Relaxed structures: Ca2SnO4

In Ca2SnO4, one Sn atom in 4 was replaced by V or Pb. All runs used one cell of 28 atoms, in which the atoms and the lattice relaxed.

Ca2SnO4 (Imma), relaxed in HSE06:
{"group": "Imma", "cell": {"a": 6.47, "b": 6.645, "c": 9.509}, "sites": [["Ca", "4a", 0, 0, 0], ["Ca", "4e", 0, 0.25, 0.6107], ["O", "8h", 0, 0.038, 0.2489], ["O", "8i", 0.2396, 0.25, 0.0368], ["Sn", "4c", 0.25, 0.25, 0.25]]}

Ca2SnO4 (Imma), relaxed in r2SCAN+rVV10:
{"group": "Imma", "cell": {"a": 6.455, "b": 6.618, "c": 9.505}, "sites": [["Ca", "4a", 0, 0, 0], ["Ca", "4e", 0, 0.25, 0.6119], ["O", "8h", 0, 0.0367, 0.2483], ["O", "8i", 0.2404, 0.25, 0.0362], ["Sn", "4c", 0.25, 0.25, 0.25]]}

V substituting for Sn in Ca2SnO4 (Imma), 1 in 4, spin-polarized, relaxed in HSE06:
{"group": "P2/m", "cell": {"a": 6.418, "b": 6.611, "c": 9.423, "beta": 90.2}, "sites": [["Ca", "2m", 0.2496, 0, 0.8661], ["Ca", "2n", 0.2474, 0.5, 0.6423], ["Ca", "4o", 0.2479, 0.2499, 0.2452], ["O", "2m", 0.0082, 0, 0.2852], ["O", "2m", 0.4891, 0, 0.2848], ["O", "2n", 0.0062, 0.5, 0.1942], ["O", "2n", 0.4875, 0.5, 0.2161], ["O", "4o", 0.2442, 0.2934, 0.0005], ["O", "4o", 0.2487, 0.2141, 0.4984], ["Sn", "1c", 0, 0, 0.5], ["Sn", "1e", 0.5, 0.5, 0], ["Sn", "1g", 0.5, 0, 0.5], ["V", "1b", 0, 0.5, 0]]}

V substituting for Sn in Ca2SnO4 (Imma), 1 in 4, spin-polarized, relaxed in PBEsol:
{"group": "P2/m", "cell": {"a": 6.42, "b": 6.593, "c": 9.38, "beta": 90.28}, "sites": [["Ca", "2m", 0.2497, 0, 0.8669], ["Ca", "2n", 0.2464, 0.5, 0.6419], ["Ca", "4o", 0.2474, 0.2501, 0.2449], ["O", "2m", 0.0083, 0, 0.2829], ["O", "2m", 0.4884, 0, 0.2821], ["O", "2n", 0.007, 0.5, 0.1963], ["O", "2n", 0.4868, 0.5, 0.2189], ["O", "4o", 0.2418, 0.293, 0.0001], ["O", "4o", 0.2487, 0.2164, 0.4984], ["Sn", "1c", 0, 0, 0.5], ["Sn", "1e", 0.5, 0.5, 0], ["Sn", "1g", 0.5, 0, 0.5], ["V", "1b", 0, 0.5, 0]]}

V substituting for Sn in Ca2SnO4 (Imma), 1 in 4, spin-polarized, relaxed in r2SCAN:
{"group": "P2/m", "cell": {"a": 6.423, "b": 6.609, "c": 9.438, "beta": 90.26}, "sites": [["Ca", "2m", 0.25, 0, 0.8667], ["Ca", "2n", 0.2468, 0.5, 0.6414], ["Ca", "4o", 0.2479, 0.2499, 0.2452], ["O", "2m", 0.0075, 0, 0.2848], ["O", "2m", 0.4893, 0, 0.2844], ["O", "2n", 0.0062, 0.5, 0.1952], ["O", "2n", 0.488, 0.5, 0.2168], ["O", "4o", 0.2443, 0.2928, 0.0007], ["O", "4o", 0.2487, 0.2149, 0.498], ["Sn", "1c", 0, 0, 0.5], ["Sn", "1e", 0.5, 0.5, 0], ["Sn", "1g", 0.5, 0, 0.5], ["V", "1b", 0, 0.5, 0]]}

V substituting for Sn in Ca2SnO4 (Imma), 1 in 4, spin-polarized, relaxed in r2SCAN+rVV10:
{"group": "P2/m", "cell": {"a": 6.401, "b": 6.582, "c": 9.427, "beta": 90.26}, "sites": [["Ca", "2m", 0.2501, 0, 0.8673], ["Ca", "2n", 0.2465, 0.5, 0.6409], ["Ca", "4o", 0.2478, 0.2499, 0.2453], ["O", "2m", 0.0069, 0, 0.2849], ["O", "2m", 0.4899, 0, 0.2843], ["O", "2n", 0.0057, 0.5, 0.1954], ["O", "2n", 0.4887, 0.5, 0.2168], ["O", "4o", 0.244, 0.2923, 0.0011], ["O", "4o", 0.2488, 0.2156, 0.4975], ["Sn", "1c", 0, 0, 0.5], ["Sn", "1e", 0.5, 0.5, 0], ["Sn", "1g", 0.5, 0, 0.5], ["V", "1b", 0, 0.5, 0]]}

Pb substituting for Sn in Ca2SnO4 (Imma), 1 in 4, relaxed in HSE06:
{"group": "P2/m", "cell": {"a": 6.539, "b": 6.675, "c": 9.502, "beta": 90.03}, "sites": [["Ca", "2m", 0.2472, 0, 0.6369], ["Ca", "2n", 0.2475, 0.5, 0.8585], ["Ca", "4o", 0.2475, 0.251, 0.251], ["O", "2m", 0.0107, 0, 0.2146], ["O", "2m", 0.4868, 0, 0.2216], ["O", "2n", 0.0115, 0.5, 0.2876], ["O", "2n", 0.488, 0.5, 0.2865], ["O", "4o", 0.2391, 0.2174, 0.0013], ["O", "4o", 0.2495, 0.2897, 0.4997], ["Pb", "1d", 0.5, 0, 0], ["Sn", "1a", 0, 0, 0], ["Sn", "1f", 0, 0.5, 0.5], ["Sn", "1h", 0.5, 0.5, 0.5]]}

Pb substituting for Sn in Ca2SnO4 (Imma), 1 in 4, relaxed in PBEsol:
{"group": "P2/m", "cell": {"a": 6.541, "b": 6.666, "c": 9.466, "beta": 90.01}, "sites": [["Ca", "2m", 0.2475, 0, 0.6364], ["Ca", "2n", 0.2478, 0.5, 0.8584], ["Ca", "4o", 0.2473, 0.251, 0.2511], ["O", "2m", 0.0111, 0, 0.2168], ["O", "2m", 0.4856, 0, 0.225], ["O", "2n", 0.0122, 0.5, 0.2854], ["O", "2n", 0.487, 0.5, 0.2843], ["O", "4o", 0.2386, 0.2201, 0.0013], ["O", "4o", 0.2496, 0.2877, 0.4999], ["Pb", "1d", 0.5, 0, 0], ["Sn", "1a", 0, 0, 0], ["Sn", "1f", 0, 0.5, 0.5], ["Sn", "1h", 0.5, 0.5, 0.5]]}

Pb substituting for Sn in Ca2SnO4 (Imma), 1 in 4, relaxed in r2SCAN:
{"group": "P2/m", "cell": {"a": 6.547, "b": 6.678, "c": 9.514, "beta": 90.02}, "sites": [["Ca", "2m", 0.2472, 0, 0.636], ["Ca", "2n", 0.2476, 0.5, 0.8588], ["Ca", "4o", 0.2473, 0.2511, 0.2511], ["O", "2m", 0.0103, 0, 0.2151], ["O", "2m", 0.4867, 0, 0.2232], ["O", "2n", 0.0113, 0.5, 0.2872], ["O", "2n", 0.488, 0.5, 0.286], ["O", "4o", 0.2382, 0.2187, 0.0017], ["O", "4o", 0.2496, 0.2892, 0.4995], ["Pb", "1d", 0.5, 0, 0], ["Sn", "1a", 0, 0, 0], ["Sn", "1f", 0, 0.5, 0.5], ["Sn", "1h", 0.5, 0.5, 0.5]]}

Pb substituting for Sn in Ca2SnO4 (Imma), 1 in 4, relaxed in r2SCAN+rVV10:
{"group": "P2/m", "cell": {"a": 6.525, "b": 6.652, "c": 9.496, "beta": 90.03}, "sites": [["Ca", "2m", 0.2471, 0, 0.6354], ["Ca", "2n", 0.2477, 0.5, 0.8593], ["Ca", "4o", 0.2473, 0.2511, 0.251], ["O", "2m", 0.0099, 0, 0.2152], ["O", "2m", 0.4872, 0, 0.2233], ["O", "2n", 0.0109, 0.5, 0.287], ["O", "2n", 0.4883, 0.5, 0.2859], ["O", "4o", 0.2383, 0.2193, 0.002], ["O", "4o", 0.2496, 0.2886, 0.4992], ["Pb", "1d", 0.5, 0, 0], ["Sn", "1a", 0, 0, 0], ["Sn", "1f", 0, 0.5, 0.5], ["Sn", "1h", 0.5, 0.5, 0.5]]}
